Relaxed crystal structures

LiGe3N4 (Aea2), relaxed in r2SCAN+rVV10:
{"group": "Aea2", "cell": {"a": 5.509, "b": 27.047, "c": 5.034}, "sites": [["Li", "8b", 0.0919, 0.1616, 0], ["Ge", "8b", 0.0807, 0.0428, 0.0024], ["Ge", "8b", 0.5781, 0.1039, 0.0011], ["Ge", "8b", 0.5838, 0.2196, 0.0079], ["N", "8b", 0.1155, 0.0542, 0.3625], ["N", "8b", 0.609, 0.0943, 0.3676], ["N", "8b", 0.0489, 0.1623, 0.404], ["N", "8b", 0.6007, 0.2276, 0.3769]]}

CuGe3N4 (Aea2), relaxed in r2SCAN+rVV10:
{"group": "Aea2", "cell": {"a": 5.479, "b": 26.998, "c": 5.112}, "sites": [["Cu", "8b", 0.0883, 0.162, 0.005], ["Ge", "8b", 0.082, 0.043, -0.0013], ["Ge", "8b", 0.5776, 0.1037, -0.0032], ["Ge", "8b", 0.5836, 0.2198, -0.0008], ["N", "8b", 0.114, 0.054, 0.3558], ["N", "8b", 0.6078, 0.0949, 0.3599], ["N", "8b", 0.0524, 0.1622, 0.3977], ["N", "8b", 0.6009, 0.2274, 0.3633]]}

NaGe3N4 (Aea2), relaxed in r2SCAN+rVV10:
{"group": "Aea2", "cell": {"a": 5.71, "b": 27.534, "c": 5.108}, "sites": [["Na", "8b", 0.0837, 0.1603, 0], ["Ge", "8b", 0.0834, 0.0417, 0.0341], ["Ge", "8b", 0.5864, 0.0998, 0.0319], ["Ge", "8b", 0.5914, 0.2204, 0.033], ["N", "8b", 0.1287, 0.0564, 0.3844], ["N", "8b", 0.6224, 0.0862, 0.3867], ["N", "8b", 0.0113, 0.1603, 0.4628], ["N", "8b", 0.6174, 0.2349, 0.3883]]}

Ge3OF4 (P213), relaxed in r2SCAN+rVV10:
{"group": "P2_13", "cell": {"a": 7.858}, "sites": [["Ge", "12b", 0.9827, 0.236, 0.354], ["O", "4a", 0.6908, 0.6908, 0.6908], ["F", "4a", 0.159, 0.159, 0.159], ["F", "12b", 0.1024, 0.4388, 0.3303]]}

LiGe3N4 (Pbca), relaxed in r2SCAN+rVV10:
{"group": "Pbca", "cell": {"a": 26.914, "b": 5.506, "c": 5.035}, "sites": [["Li", "8c", 0.1613, 0.0917, 0.0423], ["Ge", "8c", 0.0419, 0.0808, 0.046], ["Ge", "8c", 0.1033, 0.5786, 0.0438], ["Ge", "8c", 0.2194, 0.5835, 0.05], ["N", "8c", 0.053, 0.114, 0.4055], ["N", "8c", 0.094, 0.6079, 0.4108], ["N", "8c", 0.1618, 0.0493, 0.446], ["N", "8c", 0.2275, 0.6008, 0.4189]]}

NaGe3N4 (Pbca), relaxed in r2SCAN+rVV10:
{"group": "Pbca", "cell": {"a": 27.459, "b": 5.706, "c": 5.109}, "sites": [["Na", "8c", 0.1603, 0.0836, -0.0021], ["Ge", "8c", 0.0411, 0.0833, 0.0332], ["Ge", "8c", 0.0994, 0.5868, 0.0305], ["Ge", "8c", 0.2203, 0.591, 0.0301], ["N", "8c", 0.0553, 0.1268, 0.3841], ["N", "8c", 0.0862, 0.6212, 0.386], ["N", "8c", 0.16, 0.0118, 0.4603], ["N", "8c", 0.2349, 0.6177, 0.3854]]}

MgGe3N4 (P212121), relaxed in r2SCAN+rVV10:
{"group": "P2_12_12_1", "cell": {"a": 13.983, "b": 5.663, "c": 5.108}, "sites": [["Mg", "4a", 0.1945, 0.5848, 0.0504], ["Ge", "4a", 0.078, 0.1072, 0.0525], ["Ge", "4a", 0.0763, 0.426, 0.5614], ["Ge", "4a", 0.1917, 0.9274, 0.5519], ["N", "4a", 0.1092, 0.1402, 0.4028], ["N", "4a", 0.0846, 0.399, 0.9128], ["N", "4a", 0.1809, 0.6181, 0.4562], ["N", "4a", 0.1904, 0.9442, 0.9228]]}

Ge3SiH4 (P3m1), relaxed in r2SCAN+rVV10:
{"group": "P3m1", "cell": {"a": 3.972, "c": 9.881}, "sites": [["Ge", "1a", 0, 0, 0], ["Ge", "1b", "1/3", "2/3", 0.0752], ["Ge", "1a", 0, 0, 0.5044], ["Si", "1b", "1/3", "2/3", 0.5755], ["H", "1b", "1/3", "2/3", 0.2304], ["H", "1a", 0, 0, 0.3491], ["H", "1b", "1/3", "2/3", 0.7264], ["H", "1a", 0, 0, 0.8448]]}

LiGe3N4 (Imm2), relaxed in r2SCAN+rVV10:
{"group": "Imm2", "cell": {"a": 8.571, "b": 9.445, "c": 5.074}, "sites": [["Li", "4c", 0.3114, 0, 0.84], ["Ge", "8e", 0.1975, 0.1639, 0.3395], ["Ge", "4d", 0, 0.1291, -0.1806], ["N", "8e", 0.1876, 0.1844, 0.9745], ["N", "4d", 0, 0.2034, 0.4821], ["N", "4c", 0.2769, 0, 0.4547]]}

LiGe3N4 (Pca21), relaxed in r2SCAN+rVV10:
{"group": "Pca2_1", "cell": {"a": 5.507, "b": 26.875, "c": 5.04}, "sites": [["Li", "4a", 0.0917, 0.0884, 0.044], ["Li", "4a", 0.5914, 0.2656, 0.0425], ["Ge", "4a", 0.583, 0.0306, 0.0494], ["Ge", "4a", 0.5832, 0.1463, 0.0496], ["Ge", "4a", 0.0833, 0.2075, 0.0496], ["Ge", "4a", 0.0788, 0.3237, 0.0443], ["Ge", "4a", 0.5805, 0.3851, 0.0464], ["Ge", "4a", 0.4238, 0.4695, 0.9628], ["N", "4a", 0.6015, 0.0224, 0.4181], ["N", "4a", 0.0496, 0.0885, 0.4464], ["N", "4a", 0.6013, 0.1545, 0.4183], ["N", "4a", 0.1012, 0.1994, 0.4182], ["N", "4a", 0.5496, 0.2652, 0.4459], ["N", "4a", 0.1074, 0.3328, 0.4114], ["N", "4a", 0.6129, 0.3745, 0.407], ["N", "4a", 0.3761, 0.4824, 0.6088]]}
